Relaxed structures: Fd-3m LaMg2(111) on Pnma TiSi(001)

2 cells of LaMg2(111) on 3 of TiSi(001), with [10-1] along [100]; the film is strained by +5.0% and +1.4% in the plane and −2.6% along its normal. The learned potential PET-MAD placed the film on the substrate, for up to three pairs of terminations. DFT then relaxed up to 6 Å on each side of the interface, with the rest of the substrate held and the rest of the film rigid, and the same atoms of each slab alone.

The strained slab of Fd-3m LaMg2(111) alone (12 La and 24 Mg atoms), relaxed in r2SCAN+rVV10:
36
Lattice="0 6.4998 0 -10.8808 0 0 0 0 25.6" pbc="T T F"
La -4.551 0.574 6.486
La -9.991 3.824 6.484
Mg -8.203 0.574 6.799
Mg -2.761 3.824 6.8
La -0.92 0.574 7.56
La -6.361 3.824 7.563
Mg -6.389 0.574 9.357
Mg -9.081 2.182 9.356
Mg -3.64 2.215 9.355
Mg -0.948 3.825 9.357
Mg -3.64 5.432 9.356
Mg -9.082 5.466 9.355
La -0.918 0.575 11.159
La -6.36 3.825 11.156
Mg -4.563 0.578 11.818
Mg -10.003 3.828 11.818
La -8.206 0.569 12.496
La -2.765 3.819 12.496
Mg -2.747 0.568 14.276
Mg -5.465 2.197 14.283
Mg -0.026 2.196 14.279
Mg -8.187 3.818 14.276
Mg -5.466 5.446 14.279
Mg -0.025 5.447 14.283
La -8.167 0.575 16.147
La -2.727 3.825 16.147
Mg -0.932 0.572 16.696
Mg -6.372 3.822 16.696
La -4.575 0.569 17.374
La -10.015 3.819 17.374
Mg -10.002 0.573 19.076
Mg -7.289 2.202 19.064
Mg -1.856 2.186 19.066
Mg -4.562 3.822 19.076
Mg -7.297 5.436 19.066
Mg -1.848 5.452 19.064

The interface (12 La, 24 Mg, 30 Si and 30 Ti atoms), relaxed in r2SCAN+rVV10:
96
Lattice="0 6.4998 0 -10.8808 0 0 0 0 40.32" pbc="T T F"
Si -8.162 0.216 7.452
Si -4.535 0.216 7.452
Si -0.908 0.216 7.452
Ti -9.977 1.908 7.55
Ti -6.35 1.908 7.55
Ti -2.723 1.908 7.55
Si -8.163 3.554 8.376
Si -4.536 3.554 8.376
Si -0.909 3.554 8.376
Ti -9.976 5.382 8.612
Ti -6.349 5.382 8.612
Ti -2.722 5.382 8.612
Ti -8.162 1.163 9.899
Ti -4.535 1.163 9.899
Ti -0.908 1.163 9.899
Si -9.975 2.981 9.934
Si -6.348 2.981 9.934
Si -2.721 2.981 9.934
Si -9.975 6.213 11.011
Si -6.348 6.213 11.011
Si -2.721 6.213 11.011
Ti -8.161 4.403 11.059
Ti -4.534 4.403 11.059
Ti -0.907 4.403 11.059
Ti -9.974 2.107 12.347
Ti -6.347 2.107 12.347
Ti -2.72 2.107 12.347
Si -8.161 0.286 12.43
Si -4.534 0.286 12.43
Si -0.907 0.286 12.43
Si -8.161 3.536 13.48
Si -4.534 3.536 13.48
Si -0.907 3.536 13.48
Ti -2.718 5.35 13.546
Ti -6.349 5.35 13.55
Ti -9.974 5.354 13.563
Ti -4.537 1.153 14.835
Ti -8.162 1.148 14.862
Ti -0.902 1.149 14.856
Si -9.973 2.964 14.94
Si -6.349 2.97 14.914
Si -2.72 2.968 14.914
Si -2.721 6.221 15.945
Ti -0.908 4.413 16.037
Si -9.971 6.221 15.999
Si -6.349 6.217 15.954
Ti -8.157 4.404 16.051
Ti -4.534 4.386 16.073
Ti -6.328 2.134 17.3
Ti -2.741 2.127 17.3
Si -4.536 0.285 17.415
Ti -9.974 2.131 17.369
Si -8.146 0.278 17.476
Si -0.921 0.283 17.459
Ti -6.292 5.244 18.4
Ti -2.765 5.246 18.375
Si -8.143 3.512 18.494
Si -0.929 3.512 18.46
Ti -9.985 5.327 18.545
Si -4.527 3.423 18.6
Mg -1.483 1.242 19.997
Mg -7.561 1.268 20.026
Mg -4.535 0.523 20.097
Mg -10.004 2.954 20.475
Mg -1.39 4.737 20.789
Mg -7.745 4.864 20.763
La -4.571 3.558 21.672
La -10.021 0.062 22.383
Mg -2.752 0.066 22.68
Mg -8.093 3.004 22.874
La -6.281 6.426 23.285
La -0.836 3.047 23.622
Mg -9.007 1.529 25.269
Mg -3.565 1.529 25.274
Mg -6.288 3.151 25.267
Mg -9.006 4.779 25.274
Mg -3.567 4.779 25.269
Mg -0.847 6.401 25.267
La -0.829 3.152 27.049
La -6.269 6.402 27.049
Mg -4.476 3.16 27.732
Mg -9.917 6.41 27.732
La -8.119 3.151 28.41
La -2.679 6.401 28.41
Mg -10.832 1.539 30.188
Mg -5.391 1.52 30.183
Mg -2.655 3.15 30.179
Mg -10.831 4.77 30.183
Mg -5.392 4.789 30.188
Mg -8.096 6.4 30.179
La -8.087 3.157 31.912
La -2.647 6.407 31.912
Mg -0.857 3.155 32.751
Mg -6.298 6.405 32.751
La -4.513 3.147 33.035
La -9.954 6.397 33.035

The strained slab of Fd-3m LaMg2(111) alone (12 La and 24 Mg atoms), relaxed in r2SCAN+rVV10:
36
Lattice="0 6.4998 0 -10.8808 0 0 0 0 25.6" pbc="T T F"
Mg -1.778 1.546 6.436
Mg -7.218 1.593 6.437
Mg -9.943 3.194 6.45
Mg -7.218 4.796 6.437
Mg -1.778 4.844 6.436
Mg -4.502 6.445 6.45
La -4.479 3.195 8.252
La -9.919 6.444 8.252
Mg -8.135 3.195 8.861
Mg -2.695 6.445 8.861
La -0.952 3.194 9.346
La -6.391 6.444 9.347
Mg -9.038 1.57 11.316
Mg -3.596 1.57 11.32
Mg -6.318 3.192 11.313
Mg -9.036 4.82 11.32
Mg -3.597 4.82 11.316
Mg -0.878 6.442 11.313
La -0.86 3.193 13.096
La -6.3 6.443 13.096
Mg -4.507 3.201 13.778
Mg -9.947 6.451 13.778
La -8.15 3.193 14.457
La -2.709 6.442 14.457
Mg -10.863 1.581 16.234
Mg -5.421 1.561 16.23
Mg -2.686 3.192 16.226
Mg -10.862 4.811 16.23
Mg -5.422 4.83 16.234
Mg -8.127 6.441 16.226
La -8.118 3.199 17.959
La -2.677 6.449 17.959
Mg -0.888 3.196 18.798
Mg -6.328 6.446 18.798
La -4.544 3.188 19.081
La -9.984 6.438 19.081
